Relaxed point defects in GaSb (F-43m)

Each is one defect in a periodic cell, named by the atoms that it adds and removes. Nearby atoms may have rearranged, and its site needn't be the most stable one. Unless it was free, the lattice is the bulk crystal's, which may come from another functional.

Na in place of one Ga atom (Ga26NaSb27, charge -2), loosely relaxed in r2SCAN+rVV10:
54
Lattice="9.1553 0 -9.1553 0 9.1553 -9.1553 9.1553 9.1553 0" pbc="T T T"
Ga 12.069 12.074 -18.287
Ga 15.246 15.243 -18.097
Sb 10.322 10.403 -17.169
Sb 13.643 13.631 -16.796
Sb 16.852 16.89 -16.712
Ga 12.043 9.275 -15.424
Ga 9.187 12.067 -15.406
Ga 12.205 15.217 -15.256
Ga 9.114 6.124 -15.215
Ga 6.105 9.125 -15.199
Ga 15.241 12.208 -15.239
Sb 13.661 10.654 -13.805
Sb 10.663 13.633 -13.821
Sb 10.699 7.667 -13.738
Sb 7.628 10.721 -13.712
Sb 16.789 13.711 -13.708
Sb 13.73 16.749 -13.726
Ga 6.121 6.094 -12.187
Ga 12.254 6.199 -12.172
Ga 3.109 9.128 -12.187
Ga 9.165 9.176 -12.203
Ga 15.301 9.405 -12.169
Ga 12.227 12.211 -12.227
Ga 6.154 12.285 -12.161
Ga 9.386 15.258 -12.205
Ga 9.151 3.078 -12.147
Sb 10.725 4.631 -10.677
Sb 7.641 7.646 -10.668
Sb 4.608 10.724 -10.68
Sb 10.707 10.695 -10.663
Sb 13.757 13.71 -10.674
Sb 13.806 7.691 -10.628
Sb 7.694 13.793 -10.622
Sb 10.751 16.914 -10.573
Sb 16.98 10.707 -10.479
Ga 6.158 3.076 -9.151
Ga 3.098 6.124 -9.189
Ga 9.173 6.117 -9.136
Ga 6.112 9.177 -9.141
Ga 12.252 9.195 -9.11
Ga 9.203 12.227 -9.11
Sb 7.635 4.629 -7.583
Sb 4.576 7.67 -7.608
Sb 10.705 7.652 -7.606
Sb 7.654 10.696 -7.602
Sb 13.778 10.725 -7.578
Sb 10.708 13.8 -7.6
Ga 3.078 3.106 -6.071
Ga 6.142 6.199 -6.054
Ga 9.207 9.197 -6.055
Sb 4.613 4.648 -4.542
Sb 7.689 7.69 -4.502
Sb 10.731 10.726 -4.521
Na 7.842 7.779 -1.312

Na in place of one Ga atom (Ga26NaSb27), relaxed in r2SCAN+rVV10:
54
Lattice="9.1553 0 -9.1553 0 9.1553 -9.1553 9.1553 9.1553 0" pbc="T T T"
Ga 12.066 12.119 -18.228
Sb 10.404 10.351 -17.112
Sb 13.678 13.677 -16.802
Sb 16.532 16.863 -16.465
Ga 12.101 9.295 -15.35
Ga 9.144 11.993 -15.444
Ga 9.082 6.195 -15.176
Ga 15.231 12.231 -15.232
Sb 10.631 13.535 -13.884
Sb 10.693 7.695 -13.715
Sb 7.596 10.742 -13.657
Sb 13.716 10.655 -13.749
Sb 16.779 13.714 -13.695
Sb 13.569 16.661 -13.575
Ga 12.22 6.192 -12.169
Ga 9.146 9.18 -12.184
Ga 12.227 12.216 -12.226
Ga 9.095 3.066 -12.115
Ga 6.128 6.061 -12.135
Ga 15.326 9.311 -12.133
Sb 11.316 16.484 -11.299
Sb 10.71 4.595 -10.678
Sb 7.643 7.633 -10.66
Sb 13.763 7.706 -10.654
Sb 10.679 10.722 -10.671
Sb 4.677 10.825 -10.602
Sb 13.846 13.579 -10.633
Sb 7.707 13.908 -10.619
Sb 17.016 10.536 -10.507
Na 8.986 17.086 -9.685
Ga 3.231 6.104 -9.194
Ga 6.237 2.925 -9.128
Ga 9.165 6.082 -9.149
Ga 6.142 9.173 -9.142
Ga 12.2 9.188 -9.137
Ga 9.178 12.269 -9.15
Ga 15.217 6.192 -9.031
Sb 10.629 13.928 -7.687
Sb 7.634 4.573 -7.609
Sb 10.677 7.637 -7.632
Sb 4.593 7.7 -7.607
Sb 7.641 10.748 -7.624
Sb 13.67 10.751 -7.588
Ga 3.01 3.247 -6.159
Ga 12.148 6.038 -6.134
Ga 6.129 6.155 -6.1
Ga 9.165 9.179 -6.123
Ga 5.894 0.139 -5.886
Sb 10.613 10.847 -4.669
Sb 4.574 4.671 -4.564
Sb 7.636 7.703 -4.569
Ga 9.23 6.065 -3.249
Ga 3.085 0.422 -3.083
Ga 6.159 3.24 -3.002

Na in place of one Ga atom (Ga26NaSb27, charge -1, atomic moments summing to 0.5 μB), loosely relaxed in r2SCAN+rVV10:
54
Lattice="9.1553 0 -9.1553 0 9.1553 -9.1553 9.1553 9.1553 0" pbc="T T T"
Ga 12.08 12.142 -18.226
Ga 15.229 15.322 -18.183
Sb 10.433 10.409 -17.098
Sb 13.66 13.709 -16.796
Sb 16.713 16.839 -16.629
Ga 9.191 12.039 -15.434
Ga 12.093 9.3 -15.349
Ga 9.084 6.155 -15.17
Ga 15.209 12.244 -15.227
Sb 10.62 13.603 -13.862
Sb 10.687 7.694 -13.729
Sb 7.627 10.734 -13.72
Sb 13.693 10.669 -13.746
Sb 16.748 13.743 -13.682
Sb 13.682 16.802 -13.698
Ga 6.071 6.113 -12.159
Ga 12.213 6.199 -12.161
Ga 9.147 9.189 -12.194
Ga 12.21 12.238 -12.222
Ga 9.086 3.095 -12.13
Ga 15.304 9.321 -12.137
Sb 11.286 16.319 -11.227
Sb 10.701 4.611 -10.671
Sb 7.625 7.654 -10.666
Sb 10.679 10.722 -10.666
Sb 13.777 7.703 -10.648
Sb 4.606 10.786 -10.629
Sb 13.801 13.642 -10.624
Sb 7.635 13.832 -10.625
Sb 16.957 10.622 -10.545
Na 9.077 17.299 -9.812
Ga 6.202 2.984 -9.154
Ga 3.166 6.057 -9.08
Ga 9.157 6.114 -9.145
Ga 6.104 9.181 -9.144
Ga 12.219 9.202 -9.131
Ga 9.16 12.251 -9.137
Sb 7.638 4.587 -7.61
Sb 4.578 7.695 -7.586
Sb 10.678 7.662 -7.623
Sb 7.613 10.737 -7.608
Sb 13.734 10.736 -7.594
Sb 10.636 13.821 -7.593
Ga 3.047 3.141 -6.094
Ga 6.125 6.145 -6.088
Ga 12.175 6.091 -6.096
Ga 9.16 9.192 -6.096
Ga 6.053 0.05 -6.025
Sb 10.629 10.797 -4.583
Sb 4.574 4.658 -4.545
Sb 7.62 7.704 -4.549
Ga 9.156 6.041 -3.18
Ga 3.079 0.216 -3.071
Ga 6.133 3.144 -3.027
